Relaxed crystal structures

Mg6RuO8 (Fm-3m), relaxed in r2SCAN:
{"group": "Fm-3m", "cell": {"a": 8.447}, "sites": [["Mg", "24d", 0, 0.25, 0.25], ["Ru", "4a", 0, 0, 0], ["O", "8c", 0.25, 0.25, 0.25], ["O", "24e", 0.2369, 0, 0]]}

Mg6TcO8 (Fm-3m), relaxed in r2SCAN:
{"group": "Fm-3m", "cell": {"a": 8.471}, "sites": [["Mg", "24d", 0, 0.25, 0.25], ["Tc", "4a", 0, 0, 0], ["O", "8c", 0.25, 0.25, 0.25], ["O", "24e", 0.2372, 0, 0]]}

Mg6ReO8 (Fm-3m), relaxed in r2SCAN:
{"group": "Fm-3m", "cell": {"a": 8.487}, "sites": [["Mg", "24d", 0, 0.25, 0.25], ["Re", "4a", 0, 0, 0], ["O", "8c", 0.25, 0.25, 0.25], ["O", "24e", 0.2383, 0, 0]]}

Cd6TcO8 (Fm-3m), relaxed in r2SCAN:
{"group": "Fm-3m", "cell": {"a": 9.341}, "sites": [["Cd", "24d", 0, 0.25, 0.25], ["Tc", "4a", 0, 0, 0], ["O", "8c", 0.25, 0.25, 0.25], ["O", "24e", 0.218, 0, 0]]}

Zn6TcO8 (Fm-3m), relaxed in r2SCAN:
{"group": "Fm-3m", "cell": {"a": 8.568}, "sites": [["Zn", "24d", 0, 0.25, 0.25], ["Tc", "4a", 0, 0, 0], ["O", "8c", 0.25, 0.25, 0.25], ["O", "24e", 0.235, 0, 0]]}

Ca6TcO8 (Fm-3m), relaxed in r2SCAN:
{"group": "Fm-3m", "cell": {"a": 9.45}, "sites": [["Ca", "24d", 0, 0.25, 0.25], ["Tc", "4a", 0, 0, 0], ["O", "8c", 0.25, 0.25, 0.25], ["O", "24e", 0.2183, 0, 0]]}

Ca6HgO8 (Fm-3m), relaxed in r2SCAN:
{"group": "Fm-3m", "cell": {"a": 9.55}, "sites": [["Ca", "24d", 0, 0.25, 0.25], ["Hg", "4a", 0, 0, 0], ["O", "8c", 0.25, 0.25, 0.25], ["O", "24e", 0.2342, 0, 0]]}

Mg6HgO8 (Fm-3m), relaxed in r2SCAN:
{"group": "Fm-3m", "cell": {"a": 8.55}, "sites": [["Mg", "24d", 0, 0.25, 0.25], ["Hg", "4a", 0, 0, 0], ["O", "8c", 0.25, 0.25, 0.25], ["O", "24e", 0.2506, 0, 0]]}

Mg6IrO8 (Fm-3m), relaxed in r2SCAN:
{"group": "Fm-3m", "cell": {"a": 8.453}, "sites": [["Mg", "24d", 0, 0.25, 0.25], ["Ir", "4a", 0, 0, 0], ["O", "8c", 0.25, 0.25, 0.25], ["O", "24e", 0.2387, 0, 0]]}

Ca6AuO8 (I4/mmm), relaxed in r2SCAN:
{"group": "I4/mmm", "cell": {"a": 6.684, "c": 9.587}, "sites": [["Ca", "4c", 0, 0.5, 0], ["Ca", "8f", 0.25, 0.25, 0.25], ["Au", "2a", 0, 0, 0], ["O", "4d", 0, 0.5, 0.25], ["O", "4e", 0, 0, 0.2518], ["O", "8h", 0.2176, 0.2176, 0]]}
